Relaxed point defects in Ga2TeSe (Pmma)

Each is one defect in a periodic cell, named by the atoms that it adds and removes. Nearby atoms may have rearranged, and its site needn't be the most stable one. Unless it was free, the lattice is the bulk crystal's, which may come from another functional.

One interstitial Ga atom (Ga33Se16Te16, charge +3), relaxed in r2SCAN+rVV10:
65
Lattice="0 7.8442 -6.7574 0 -7.8442 -6.7574 -16.6655 0 0" pbc="T T T"
Te -6.741 -0.009 -11.354
Te -1.876 0.003 -11.362
Ga -13.598 -0.043 -11.186
Ga -11.165 -0.009 -11.217
Ga -2.958 -3.833 -9.072
Ga -5.43 3.931 -9.057
Ga -5.422 -3.943 -9.044
Ga -5.457 0.002 -9.05
Ga -2.971 3.88 -9.046
Te -15.028 -3.941 -8.928
Te -9.881 -3.886 -8.93
Te -15.015 -0.003 -8.949
Te -9.912 -0.002 -8.89
Ga -2.999 0.014 -8.893
Te -15.045 3.938 -8.923
Te -9.916 3.895 -8.93
Se -6.561 -5.878 -7.989
Se -6.494 -1.974 -7.974
Se -6.507 1.969 -7.972
Se -6.566 5.871 -7.985
Se -1.983 -5.931 -7.925
Se -1.844 -1.939 -7.927
Se -1.846 1.959 -7.928
Se -1.92 5.908 -7.95
Ga -13.545 -5.793 -7.786
Ga -13.68 -1.971 -7.789
Ga -11.252 -1.964 -7.756
Ga -13.684 1.969 -7.792
Ga -11.256 1.955 -7.751
Ga -11.129 -5.846 -7.746
Ga -13.595 5.8 -7.735
Ga -11.17 5.853 -7.731
Ga -16.664 -7.479 -6.756
Ga -5.534 -5.845 -5.772
Ga -5.411 -1.963 -5.761
Ga -5.406 1.959 -5.767
Ga -3.07 5.797 -5.782
Ga -5.494 5.852 -5.786
Ga -3.119 -5.792 -5.729
Ga -2.982 -1.971 -5.725
Ga -2.978 1.969 -5.725
Se -14.679 -5.932 -5.588
Se -14.818 -1.941 -5.587
Se -14.815 1.96 -5.588
Se -14.742 5.909 -5.565
Se -10.102 -5.879 -5.529
Se -10.169 -1.973 -5.542
Se -10.155 1.967 -5.545
Se -10.097 5.869 -5.532
Te -6.78 -3.884 -4.586
Te -1.633 -3.941 -4.588
Ga -13.664 0.014 -4.623
Te -6.747 0.001 -4.626
Te -1.648 -0.002 -4.566
Te -6.747 3.895 -4.584
Te -1.616 3.937 -4.594
Ga -11.238 -3.944 -4.472
Ga -11.206 0.003 -4.464
Ga -13.689 3.88 -4.47
Ga -11.23 3.93 -4.459
Ga -13.703 -3.835 -4.444
Ga -5.495 -0.007 -2.298
Ga -3.062 -0.042 -2.327
Te -14.79 0.004 -2.156
Te -9.92 -0.009 -2.162

One interstitial Ga atom (Ga33Se16Te16, charge -1), loosely relaxed in r2SCAN+rVV10:
65
Lattice="0 7.8442 -6.7574 0 -7.8442 -6.7574 -16.6655 0 0" pbc="T T T"
Ga -11.099 0.04 -11.403
Te -6.69 0.032 -11.372
Te -1.639 0.026 -11.374
Ga -13.005 -1.439 -10.544
Ga -13.026 1.505 -10.534
Ga -5.386 -3.893 -9.054
Ga -2.946 -3.893 -9.054
Ga -2.948 0.019 -9.054
Ga -5.385 3.952 -9.055
Ga -2.945 3.951 -9.054
Te -10.001 -3.882 -9.003
Te -15.037 0.028 -9.026
Te -9.88 0.031 -8.956
Ga -5.388 0.019 -9.048
Te -10.015 3.937 -9.005
Te -15.011 -3.929 -8.932
Te -15.013 3.994 -8.944
Se -6.503 -5.858 -7.99
Se -1.839 -5.858 -7.984
Se -6.5 -1.937 -7.974
Se -1.833 -1.934 -7.977
Se -6.499 1.987 -7.992
Se -1.837 1.983 -7.985
Se -6.507 5.905 -7.979
Se -1.836 5.91 -7.977
Ga -11.326 1.949 -7.855
Ga -11.271 -5.834 -7.781
Ga -11.306 -1.895 -7.849
Ga -11.272 5.892 -7.778
Ga -13.687 -5.839 -7.68
Ga -13.742 -1.914 -7.743
Ga -13.764 1.976 -7.735
Ga -13.688 5.899 -7.677
Ga -5.383 -5.842 -5.793
Ga -2.956 -5.848 -5.785
Ga -5.381 -1.937 -5.773
Ga -2.954 -1.938 -5.776
Ga -5.381 1.991 -5.794
Ga -2.954 1.997 -5.784
Ga -5.384 5.899 -5.782
Ga -2.957 5.903 -5.779
Se -10.051 -5.729 -5.656
Se -10.052 5.798 -5.652
Se -14.844 -5.733 -5.551
Se -10.154 -1.895 -5.62
Se -14.969 -1.825 -5.578
Se -14.978 1.89 -5.569
Se -10.161 1.965 -5.626
Se -14.835 5.791 -5.544
Ga -11.323 -3.854 -4.556
Te -6.709 -3.895 -4.603
Te -1.625 -3.896 -4.604
Ga -13.783 -3.726 -4.577
Ga -11.293 0.038 -4.578
Te -6.7 0.031 -4.61
Te -1.651 0.03 -4.597
Ga -13.783 3.783 -4.559
Te -6.706 3.941 -4.605
Te -1.625 3.951 -4.602
Ga -13.741 0.032 -4.503
Ga -11.322 3.927 -4.545
Ga -5.392 0.019 -2.292
Ga -2.955 0.022 -2.284
Te -10.012 0.029 -2.226
Te -14.966 0.03 -2.128

One interstitial Ga atom (Ga33Se16Te16, charge -3), relaxed in r2SCAN+rVV10:
65
Lattice="0 7.8442 -6.7574 0 -7.8442 -6.7574 -16.6655 0 0" pbc="T T T"
Te -6.644 0.068 -11.439
Ga -13.75 -0.05 -11.32
Te -1.869 -0.074 -11.244
Ga -11.328 0.115 -11.215
Ga -5.358 -3.517 -9.406
Ga -3.075 3.829 -9.087
Te -14.942 3.881 -9.133
Ga -5.485 3.924 -9.126
Te -14.939 0.016 -8.952
Ga -5.475 -0.001 -9.027
Te -14.97 -3.931 -8.908
Te -10.026 0.007 -8.906
Ga -3.051 -0.013 -8.861
Te -9.975 -3.933 -8.787
Te -9.6 3.933 -8.699
Ga -3.02 -3.962 -8.541
Se -6.461 -5.755 -8.154
Se -6.479 5.96 -8.073
Se -6.708 -1.836 -7.956
Se -6.556 1.982 -8.013
Se -1.704 -1.782 -7.898
Se -1.937 1.995 -7.903
Ga -13.557 5.703 -7.897
Se -2.01 5.712 -7.92
Se -1.489 -6.231 -7.85
Ga -13.614 2.041 -7.841
Ga -13.708 -1.946 -7.69
Ga -11.176 2.07 -7.734
Ga -11.138 5.799 -7.722
Ga -13.743 -5.886 -7.619
Ga -11.276 -1.947 -7.62
Ga -11.327 -5.827 -7.51
Ga -16.663 7.497 -6.758
Ga -5.336 -5.831 -6.007
Ga -2.919 -5.888 -5.896
Ga -5.388 -1.949 -5.897
Ga -2.956 -1.948 -5.824
Ga -5.484 2.065 -5.784
Ga -5.524 5.799 -5.797
Se -15.174 -6.228 -5.666
Ga -3.047 2.039 -5.673
Se -14.959 -1.78 -5.615
Se -9.957 -1.835 -5.561
Se -14.727 1.997 -5.611
Se -14.651 5.712 -5.595
Ga -3.105 5.7 -5.617
Se -10.107 1.984 -5.504
Se -10.202 -5.755 -5.363
Se -10.184 5.964 -5.445
Ga -13.643 -3.961 -4.975
Te -7.058 3.932 -4.818
Te -6.685 -3.936 -4.729
Ga -13.611 -0.01 -4.655
Te -1.693 -3.933 -4.606
Te -6.633 0.005 -4.607
Te -1.721 0.014 -4.565
Ga -11.187 0.002 -4.489
Ga -13.588 3.829 -4.427
Ga -11.177 3.927 -4.391
Te -1.718 3.878 -4.381
Ga -11.303 -3.518 -4.109
Te -14.794 -0.072 -2.273
Ga -5.334 0.113 -2.298
Ga -2.912 -0.052 -2.197
Te -10.019 0.071 -2.075

One interstitial Ga atom (Ga33Se16Te16, charge +2, atomic moments summing to 0.7 μB), relaxed in r2SCAN+rVV10:
65
Lattice="0 7.8442 -6.7574 0 -7.8442 -6.7574 -16.6655 0 0" pbc="T T T"
Ga -13.63 0.013 -11.269
Ga -11.199 0.008 -11.292
Te -6.716 0.004 -11.293
Te -1.825 0.004 -11.235
Te -15.022 -3.922 -8.993
Te -9.924 -3.902 -8.99
Ga -5.428 -3.92 -8.978
Ga -2.975 -3.862 -8.984
Te -15.007 0.005 -9.005
Te -9.941 0.005 -8.961
Ga -5.456 0.006 -8.966
Te -15.022 3.933 -8.994
Te -9.919 3.912 -8.989
Ga -5.429 3.931 -8.977
Ga -2.976 3.87 -8.987
Ga -3.016 0.005 -8.818
Se -6.548 -5.871 -7.915
Se -1.913 -5.897 -7.881
Se -6.525 -1.963 -7.899
Se -1.837 -1.952 -7.872
Se -6.527 1.974 -7.9
Se -1.837 1.964 -7.873
Se -6.547 5.885 -7.918
Se -1.923 5.913 -7.882
Ga -11.201 -5.857 -7.801
Ga -13.616 -5.823 -7.83
Ga -13.683 -1.961 -7.835
Ga -11.26 -1.963 -7.81
Ga -13.684 1.972 -7.834
Ga -11.259 1.974 -7.809
Ga -13.612 5.831 -7.833
Ga -11.198 5.864 -7.8
Ga 0.001 7.813 -6.759
Ga -5.462 -5.856 -5.715
Ga -3.046 -5.824 -5.685
Ga -5.403 -1.964 -5.705
Ga -2.979 -1.959 -5.68
Ga -5.403 1.974 -5.708
Ga -2.979 1.972 -5.681
Ga -3.051 5.832 -5.681
Ga -5.465 5.865 -5.717
Se -14.749 -5.897 -5.634
Se -10.114 -5.872 -5.601
Se -14.825 -1.953 -5.643
Se -10.137 -1.963 -5.616
Se -14.826 1.963 -5.642
Se -10.135 1.973 -5.617
Se -14.74 5.911 -5.633
Se -10.116 5.885 -5.599
Ga -13.647 0.005 -4.698
Te -6.721 0.005 -4.554
Ga -13.685 -3.863 -4.532
Ga -11.232 -3.921 -4.537
Te -6.739 -3.902 -4.524
Te -1.641 -3.921 -4.524
Ga -11.207 0.005 -4.55
Te -1.652 0.007 -4.511
Ga -13.684 3.869 -4.529
Ga -11.231 3.931 -4.539
Te -6.741 3.912 -4.526
Te -1.64 3.933 -4.523
Te -14.836 0.003 -2.279
Te -9.946 0.004 -2.222
Ga -5.464 0.009 -2.223
Ga -3.032 0.014 -2.249

One interstitial Ga atom (Ga33Se16Te16, charge -2, atomic moments summing to 0.6 μB), relaxed in r2SCAN+rVV10:
65
Lattice="0 7.8442 -6.7574 0 -7.8442 -6.7574 -16.6655 0 0" pbc="T T T"
Te -6.661 0.045 -11.42
Te -1.843 -0.056 -11.251
Ga -13.722 -0.039 -11.273
Ga -11.291 0.09 -11.21
Ga -5.438 -3.698 -9.268
Ga -5.463 3.918 -9.097
Ga -3.04 3.858 -9.08
Ga -5.483 -0.002 -9.02
Te -14.98 3.899 -9.045
Te -14.984 -3.931 -8.905
Te -14.964 0.01 -8.932
Te -9.998 0.011 -8.895
Ga -3.058 0.005 -8.878
Ga -2.998 -3.951 -8.761
Te -9.951 -3.92 -8.838
Te -9.683 3.942 -8.726
Se -6.515 -5.803 -8.09
Se -6.494 5.945 -8.059
Se -6.684 -1.88 -7.956
Se -6.561 1.981 -7.995
Se -1.611 -6.137 -7.87
Se -1.775 -1.837 -7.925
Se -1.906 1.993 -7.925
Se -1.952 5.771 -7.948
Ga -13.641 2.022 -7.806
Ga -13.598 5.748 -7.826
Ga -13.702 -5.888 -7.678
Ga -13.69 -1.956 -7.707
Ga -11.204 2.047 -7.73
Ga -11.178 5.828 -7.706
Ga -11.283 -5.828 -7.58
Ga -11.26 -1.954 -7.649
Ga -16.664 7.708 -6.758
Ga -5.379 -5.829 -5.935
Ga -5.401 -1.956 -5.868
Ga -2.96 -5.889 -5.837
Ga -2.971 -1.958 -5.807
Ga -5.458 2.047 -5.786
Ga -5.485 5.825 -5.81
Ga -3.021 2.019 -5.71
Ga -3.065 5.748 -5.69
Se -15.053 -6.136 -5.646
Se -9.979 -1.878 -5.561
Se -14.888 -1.835 -5.591
Se -14.756 1.995 -5.591
Se -14.709 5.772 -5.567
Se -10.102 1.983 -5.521
Se -10.169 5.946 -5.457
Se -10.148 -5.801 -5.425
Ga -13.665 -3.949 -4.757
Te -6.979 3.94 -4.788
Te -6.712 -3.921 -4.677
Te -1.676 -3.933 -4.609
Ga -13.604 0.006 -4.638
Te -6.66 0.01 -4.621
Te -1.697 0.008 -4.584
Ga -11.179 -0.001 -4.496
Te -1.685 3.898 -4.473
Ga -13.622 3.86 -4.435
Ga -11.2 3.92 -4.418
Ga -11.225 -3.696 -4.246
Te -14.819 -0.056 -2.265
Ga -5.37 0.088 -2.305
Ga -2.941 -0.041 -2.243
Te -10 0.047 -2.096

One interstitial Te atom (Ga32Se16Te17, charge +2), loosely relaxed in r2SCAN+rVV10:
65
Lattice="0 7.8442 -6.7574 0 -7.8442 -6.7574 -16.6655 0 0" pbc="T T T"
Te -1.277 -0.015 -11.682
Ga -11.212 0.025 -11.372
Te -6.552 0.011 -11.356
Ga -13.657 0.018 -11.284
Te -4.535 0.719 -9.445
Ga -2.115 -0.169 -9.245
Ga -2.937 -3.908 -9.08
Ga -3.048 3.913 -9.054
Te -14.962 -3.913 -8.969
Te -9.919 -3.923 -8.954
Ga -5.393 -3.802 -9.01
Te -14.984 3.943 -8.957
Te -9.947 3.972 -8.975
Te -14.914 0.017 -8.949
Te -10.016 0.026 -8.93
Ga -5.515 3.933 -8.927
Ga -7.198 0.122 -8.631
Se -1.83 -5.877 -8.054
Se -1.828 5.858 -8.075
Se -6.512 -5.812 -8.007
Se -1.776 1.98 -8
Se -1.624 -2.107 -7.938
Se -6.543 6.013 -7.899
Ga -13.656 -5.874 -7.789
Ga -11.231 -5.882 -7.777
Se -6.842 -2.128 -7.768
Ga -13.662 -1.969 -7.763
Ga -13.663 2.009 -7.761
Ga -13.668 5.902 -7.776
Ga -11.245 5.927 -7.769
Ga -11.231 -2.03 -7.709
Ga -11.235 2.072 -7.71
Se -7.053 2.368 -7.62
Ga -5.332 -5.771 -5.874
Ga -2.897 -5.94 -5.822
Ga -5.416 -1.905 -5.765
Ga -2.987 -1.935 -5.85
Ga -3.016 1.919 -5.846
Ga -5.46 1.975 -5.75
Ga -5.253 5.807 -5.826
Ga -2.825 5.892 -5.85
Se -14.759 -5.866 -5.585
Se -10.069 -5.862 -5.588
Se -14.788 -1.948 -5.579
Se -14.785 1.977 -5.577
Se -14.757 5.891 -5.57
Se -10.074 5.905 -5.584
Se -10.105 -1.941 -5.546
Se -10.112 1.977 -5.542
Te -1.667 -0.001 -4.652
Te -1.65 3.87 -4.656
Te -6.669 -3.927 -4.551
Te -1.736 -3.918 -4.609
Ga -13.67 -3.904 -4.513
Ga -11.24 -3.914 -4.523
Ga -13.685 0.014 -4.506
Ga -11.252 0.016 -4.491
Te -6.727 0.013 -4.545
Ga -13.653 3.928 -4.518
Ga -11.222 3.954 -4.499
Te -6.667 4.009 -4.546
Ga -2.951 0.003 -2.319
Ga -5.379 0.052 -2.26
Te -14.991 0.015 -2.191
Te -9.912 0.017 -2.194

One interstitial Te atom (Ga32Se16Te17, charge +4), relaxed in r2SCAN+rVV10:
65
Lattice="0 7.8442 -6.7574 0 -7.8442 -6.7574 -16.6655 0 0" pbc="T T T"
Te -6.738 -0.006 -11.339
Te -2.02 0.031 -11.329
Ga -11.097 -0.023 -11.188
Ga -13.52 -0.045 -11.134
Ga -2.975 -3.797 -9.089
Ga -5.44 0.014 -9.05
Ga -2.984 3.847 -9.081
Ga -5.455 -3.96 -9.046
Te -15.036 -0.001 -8.967
Ga -5.455 3.963 -9.048
Te -15.029 -3.972 -8.915
Te -9.872 -3.871 -8.928
Te -9.877 -0.004 -8.851
Te -9.917 3.872 -8.922
Te -15.036 3.967 -8.921
Ga -3.003 0.022 -8.795
Se -6.615 -5.871 -8.002
Se -2.063 -5.918 -7.963
Se -6.459 -1.968 -7.973
Se -6.478 1.98 -7.968
Se -6.617 5.876 -7.991
Se -1.977 5.948 -7.979
Se -1.832 -1.949 -7.918
Se -1.826 1.986 -7.923
Ga -13.479 -5.759 -7.765
Ga -13.706 -1.968 -7.802
Ga -11.271 -1.959 -7.769
Ga -11.275 1.94 -7.754
Ga -13.707 1.966 -7.805
Ga -11.079 -5.842 -7.728
Ga -13.531 5.769 -7.719
Ga -11.127 5.843 -7.711
Te -16.661 -7.701 -6.756
Ga -5.588 -5.829 -5.787
Ga -3.188 -5.736 -5.755
Ga -5.392 -1.947 -5.753
Ga -5.387 1.949 -5.759
Ga -3.128 5.786 -5.796
Ga -5.533 5.853 -5.802
Ga -2.957 -1.959 -5.708
Ga -2.954 1.974 -5.715
Se -14.604 -5.944 -5.555
Se -14.835 -1.96 -5.593
Se -14.831 1.972 -5.595
Se -10.053 -5.887 -5.514
Se -10.207 -1.982 -5.548
Se -10.181 1.97 -5.545
Se -14.683 5.918 -5.536
Se -10.041 5.859 -5.522
Ga -13.655 0.009 -4.72
Te -6.785 0.006 -4.664
Te -1.628 -3.96 -4.598
Te -6.784 -3.855 -4.583
Te -1.623 0.008 -4.553
Te -6.748 3.883 -4.593
Te -1.63 3.978 -4.598
Ga -11.211 -3.973 -4.472
Ga -11.218 0.002 -4.466
Ga -11.204 3.949 -4.459
Ga -13.692 -3.81 -4.427
Ga -13.673 3.829 -4.432
Ga -3.143 -0.014 -2.386
Ga -5.565 -0.004 -2.326
Te -14.646 0.006 -2.189
Te -9.924 -0.015 -2.176

One interstitial Te atom (Ga32Se16Te17, charge -2), loosely relaxed in r2SCAN+rVV10:
65
Lattice="0 7.8442 -6.7574 0 -7.8442 -6.7574 -16.6655 0 0" pbc="T T T"
Ga -13.759 0.021 -11.452
Ga -11.345 0.012 -11.463
Te -7.135 -0.035 -11.481
Te -1.227 0.007 -11.467
Te -4.317 0.888 -9.259
Te -10.162 -0.011 -9.089
Te -9.944 3.931 -9.061
Te -15.034 3.954 -9.077
Ga -5.347 -3.975 -8.952
Te -15.103 -3.914 -9.045
Te -9.959 -3.904 -9.05
Ga -2.913 -3.862 -8.968
Te -14.93 0.016 -9.046
Ga -6.577 -0.208 -8.877
Ga -1.956 0.101 -8.937
Ga -2.72 4.024 -8.925
Ga -5.133 3.947 -8.534
Ga -13.713 -5.856 -7.893
Ga -11.285 -5.878 -7.896
Se -1.785 -5.805 -7.887
Ga -13.703 5.91 -7.906
Ga -11.281 5.9 -7.912
Se -6.38 -5.897 -7.822
Ga -13.733 -2.011 -7.837
Ga -11.325 -2.013 -7.829
Se -1.57 -2.036 -7.839
Ga -13.716 2.035 -7.837
Ga -11.307 2.029 -7.847
Se -1.303 2.16 -7.756
Se -6.42 5.995 -7.825
Se -1.65 6.037 -7.805
Se -6.704 -2.332 -7.723
Se -7.583 1.368 -7.473
Ga -5.481 2.397 -6.652
Ga -3.119 1.93 -5.932
Ga -2.955 -1.936 -5.756
Se -14.845 -5.821 -5.704
Se -10.189 -5.842 -5.69
Se -14.87 -1.916 -5.657
Se -10.133 -1.917 -5.672
Se -14.864 5.881 -5.72
Se -10.212 5.872 -5.688
Ga -2.934 6.027 -5.657
Ga -2.891 -5.963 -5.642
Ga -5.393 -1.939 -5.597
Se -14.841 1.983 -5.644
Se -10.241 2.016 -5.623
Ga -5.408 6.027 -5.612
Ga -5.35 -6.006 -5.503
Ga -13.712 -3.873 -4.63
Ga -11.276 -3.872 -4.618
Te -1.588 -3.898 -4.601
Ga -13.714 0.026 -4.585
Ga -11.275 0.016 -4.567
Te -1.719 0.074 -4.562
Te -6.54 3.883 -4.574
Te -1.768 3.904 -4.589
Ga -13.761 3.966 -4.58
Ga -11.344 3.958 -4.562
Te -6.48 0.119 -4.462
Te -6.408 -3.967 -4.213
Te -15.06 0.027 -2.288
Te -9.91 0.014 -2.284
Ga -5.302 0.004 -2.173
Ga -2.883 0.043 -2.16

One interstitial Te atom (Ga32Se16Te17, charge +1, atomic moments summing to 0.6 μB), loosely relaxed in r2SCAN+rVV10:
65
Lattice="0 7.8442 -6.7574 0 -7.8442 -6.7574 -16.6655 0 0" pbc="T T T"
Te -7.104 0.004 -11.586
Te -1.201 0.004 -11.631
Ga -13.711 0.018 -11.306
Ga -11.279 0.013 -11.303
Te -4.207 0.726 -9.581
Ga -1.809 -0.02 -9.063
Te -15.024 -3.916 -8.967
Te -9.954 -3.917 -8.968
Ga -2.939 -3.865 -9.024
Ga -5.393 -3.847 -9.003
Ga -6.591 0.018 -8.98
Ga -2.949 3.872 -8.951
Te -15.022 3.96 -8.964
Te -9.962 3.962 -8.959
Te -14.938 0.015 -8.942
Te -10.056 0.014 -8.931
Ga -5.422 3.874 -8.925
Se -6.484 -5.857 -8.002
Se -1.845 -5.866 -8.015
Se -1.877 5.927 -7.968
Se -1.552 -2.108 -7.873
Se -6.474 5.938 -7.94
Ga -13.705 -5.869 -7.792
Ga -11.282 -5.868 -7.797
Se -6.796 -2.105 -7.842
Ga -13.703 2.028 -7.753
Se -1.469 2.123 -7.843
Se -6.915 2.164 -7.788
Ga -13.701 5.91 -7.785
Ga -11.28 5.913 -7.784
Ga -13.705 -1.993 -7.745
Ga -11.282 -2.002 -7.738
Ga -11.281 2.033 -7.746
Ga -5.389 -5.984 -5.771
Ga -2.931 -5.991 -5.781
Ga -5.385 -1.907 -5.812
Ga -2.953 -1.917 -5.833
Ga -5.399 1.95 -5.832
Ga -2.944 1.937 -5.846
Ga -5.393 6.011 -5.714
Ga -2.935 6.022 -5.733
Se -14.803 -5.843 -5.586
Se -10.192 -5.847 -5.584
Se -14.843 -1.94 -5.565
Se -10.148 -1.933 -5.56
Se -14.834 1.975 -5.571
Se -10.144 1.977 -5.567
Se -14.802 5.88 -5.584
Se -10.177 5.883 -5.582
Te -6.566 -3.936 -4.566
Te -1.771 -3.937 -4.576
Te -6.702 0.014 -4.591
Te -1.639 0.004 -4.607
Te -6.613 3.961 -4.583
Te -1.729 3.953 -4.614
Ga -13.708 -3.885 -4.507
Ga -11.28 -3.882 -4.498
Ga -13.715 0.019 -4.506
Ga -11.274 0.027 -4.501
Ga -13.705 3.923 -4.51
Ga -11.278 3.921 -4.506
Ga -5.383 0.023 -2.295
Ga -2.958 0.021 -2.309
Te -15.035 0.016 -2.193
Te -9.944 0.02 -2.191

One interstitial Te atom (Ga32Se16Te17, charge -1, atomic moments summing to 0.6 μB), relaxed in r2SCAN+rVV10:
65
Lattice="0 7.8442 -6.7574 0 -7.8442 -6.7574 -16.6655 0 0" pbc="T T T"
Te -7.18 0.02 -11.652
Te -1.153 0.018 -11.656
Ga -13.715 0.035 -11.346
Ga -11.283 0.035 -11.347
Te -4.162 0.211 -9.638
Te -15.044 -3.906 -8.982
Te -9.956 -3.904 -8.983
Te -14.938 0.032 -8.976
Te -10.061 0.032 -8.977
Ga -6.581 0.035 -8.96
Ga -1.742 0.031 -8.955
Te -15.036 3.961 -8.995
Te -9.964 3.96 -8.995
Ga -5.391 -3.796 -8.92
Ga -2.943 -3.8 -8.919
Ga -5.394 3.805 -8.901
Ga -2.943 3.801 -8.894
Se -6.463 -5.854 -7.992
Se -1.87 -5.856 -7.99
Se -6.444 5.897 -7.974
Se -1.889 5.895 -7.973
Ga -13.713 -5.863 -7.817
Ga -11.286 -5.863 -7.816
Se -6.874 -2.151 -7.776
Se -1.462 -2.16 -7.77
Ga -13.711 -1.978 -7.779
Ga -11.288 -1.978 -7.779
Ga -13.712 2.039 -7.764
Ga -11.288 2.038 -7.765
Ga -13.712 5.92 -7.831
Ga -11.287 5.919 -7.829
Se -6.936 2.224 -7.742
Se -1.399 2.227 -7.736
Ga -5.385 -1.934 -5.836
Ga -2.95 -1.939 -5.832
Ga -5.39 1.97 -5.848
Ga -2.945 1.972 -5.844
Ga -2.943 -6.051 -5.73
Ga -5.393 -6.047 -5.734
Ga -5.393 6.089 -5.71
Ga -2.94 6.087 -5.711
Se -14.811 -5.822 -5.614
Se -10.186 -5.822 -5.614
Se -14.849 -1.918 -5.599
Se -10.15 -1.917 -5.6
Se -14.855 1.986 -5.59
Se -10.143 1.986 -5.592
Se -14.796 5.882 -5.615
Se -10.2 5.882 -5.615
Te -6.657 0.019 -4.587
Te -1.68 0.017 -4.585
Te -6.524 -3.96 -4.546
Te -1.814 -3.963 -4.541
Ga -13.713 -3.864 -4.541
Ga -11.285 -3.864 -4.542
Ga -13.725 0.036 -4.511
Ga -11.273 0.037 -4.512
Ga -13.714 3.925 -4.522
Ga -11.285 3.925 -4.523
Te -6.535 3.992 -4.55
Te -1.798 3.992 -4.548
Ga -5.374 0.019 -2.269
Ga -2.958 0.017 -2.266
Te -15.076 0.031 -2.205
Te -9.924 0.03 -2.203

One interstitial Se atom (Ga32Se17Te16, charge +2), loosely relaxed in r2SCAN+rVV10:
65
Lattice="0 7.8442 -6.7574 0 -7.8442 -6.7574 -16.6655 0 0" pbc="T T T"
Se -12.847 -0.045 -11.941
Te -6.619 -0.002 -11.374
Te -1.74 -0.011 -11.377
Ga -15.655 -0.31 -11.197
Ga -10.591 0.27 -11.248
Ga -5.397 -3.926 -9.051
Ga -2.916 3.908 -9.073
Ga -2.967 -3.939 -9.044
Te -9.989 -3.832 -9.009
Ga -5.374 0.003 -9.036
Te -15.04 3.902 -8.992
Ga -5.349 3.928 -9.049
Te -15.084 -3.928 -8.891
Ga -2.932 -0.006 -8.936
Te -9.919 3.992 -8.871
Te -9.802 0.083 -8.805
Te -15.322 -0.028 -8.633
Se -6.503 -5.885 -7.984
Se -1.797 -5.892 -8.007
Se -6.47 -1.953 -7.969
Se -1.827 -1.995 -7.971
Se -6.463 1.969 -7.983
Se -1.813 1.97 -7.957
Se -6.472 5.881 -7.986
Se -1.797 5.874 -8.011
Ga -13.65 -5.878 -7.876
Ga -11.213 -5.806 -7.766
Ga -13.715 -1.963 -7.789
Ga -11.282 -1.885 -7.801
Ga -13.717 1.947 -7.825
Ga -11.284 2.013 -7.774
Ga -13.772 5.881 -7.707
Ga -11.329 5.936 -7.727
Ga -2.945 -5.79 -5.862
Ga -5.376 -5.863 -5.805
Ga -2.927 -1.96 -5.761
Ga -5.353 -1.947 -5.771
Ga -2.953 1.922 -5.762
Ga -5.377 1.951 -5.772
Se -15.343 5.51 -5.776
Ga -2.932 5.769 -5.849
Ga -5.36 5.857 -5.799
Se -9.858 -5.619 -5.694
Se -10.129 -1.828 -5.607
Se -14.826 1.886 -5.597
Se -10.109 5.919 -5.571
Se -14.772 -2.052 -5.549
Se -10.259 2.078 -5.54
Se -14.454 -6.09 -5.449
Te -6.654 -3.91 -4.593
Te -1.574 -3.936 -4.625
Te -6.695 -0.002 -4.602
Te -1.595 -0.013 -4.597
Te -6.69 3.923 -4.611
Te -1.644 3.878 -4.577
Ga -11.076 -3.817 -4.487
Ga -13.71 -0.035 -4.5
Ga -11.284 0.069 -4.491
Ga -13.857 3.923 -4.516
Ga -11.394 4.048 -4.491
Ga -13.519 -3.804 -4.353
Ga -5.381 0.005 -2.294
Ga -2.942 -0.009 -2.3
Te -15.029 0.006 -2.174
Te -9.986 0.025 -2.171

One interstitial Se atom (Ga32Se17Te16, charge +4), relaxed in r2SCAN+rVV10:
65
Lattice="0 7.8442 -6.7574 0 -7.8442 -6.7574 -16.6655 0 0" pbc="T T T"
Te -6.559 0.021 -11.384
Te -1.581 0.002 -11.397
Ga -11.402 -0.081 -11.218
Ga -13.821 -0.033 -11.202
Se -8.333 1.893 -10.145
Ga -2.953 -3.952 -9.052
Ga -5.266 -0.08 -9.058
Ga -2.847 -0.032 -9.078
Ga -2.867 3.943 -9.089
Ga -5.292 3.988 -9.092
Ga -5.395 -3.941 -9.036
Te -14.931 -3.918 -8.872
Te -9.935 -3.913 -8.925
Te -15.084 -0.001 -8.882
Te -10.104 0.014 -8.893
Te -15.093 3.929 -8.886
Te -10.033 3.909 -8.889
Se -6.354 1.952 -8.062
Se -6.541 -5.888 -7.984
Se -1.773 -5.889 -8.035
Se -1.805 -2.005 -8.005
Se -6.539 -1.945 -8.029
Se -1.819 1.962 -8.016
Se -6.534 5.866 -8.036
Se -1.83 5.916 -7.995
Ga -11.231 -5.885 -7.794
Ga -13.731 -1.895 -7.707
Ga -13.806 1.97 -7.688
Ga -13.738 5.819 -7.697
Ga -13.708 -5.887 -7.65
Ga -11.277 -2.087 -7.621
Ga -11.386 1.986 -7.649
Ga -11.288 5.982 -7.628
Ga -5.275 -5.859 -5.88
Ga -5.378 -1.864 -5.89
Ga -2.958 1.958 -5.872
Ga -5.389 5.757 -5.898
Ga -2.856 -5.874 -5.836
Ga -2.927 -2.025 -5.826
Ga -2.934 5.949 -5.809
Ga -5.433 1.959 -5.73
Se -14.847 -5.884 -5.507
Se -10.316 -5.892 -5.46
Se -10.131 -1.978 -5.484
Se -14.837 -1.928 -5.522
Se -14.893 1.957 -5.49
Se -10.124 1.957 -5.541
Se -14.861 5.839 -5.518
Se -10.126 5.901 -5.49
Te -1.729 -0.005 -4.651
Te -6.63 -3.941 -4.633
Te -1.571 -3.914 -4.635
Te -6.724 -0.02 -4.605
Te -6.733 3.93 -4.597
Te -1.731 3.924 -4.65
Ga -13.713 0.024 -4.468
Ga -11.273 0.018 -4.483
Ga -13.713 3.892 -4.471
Ga -11.27 3.904 -4.489
Ga -13.8 -3.902 -4.433
Ga -11.375 -3.854 -4.428
Ga -5.392 0.016 -2.284
Ga -2.953 0.021 -2.297
Te -9.942 -0.021 -2.16
Te -14.936 -0.005 -2.114
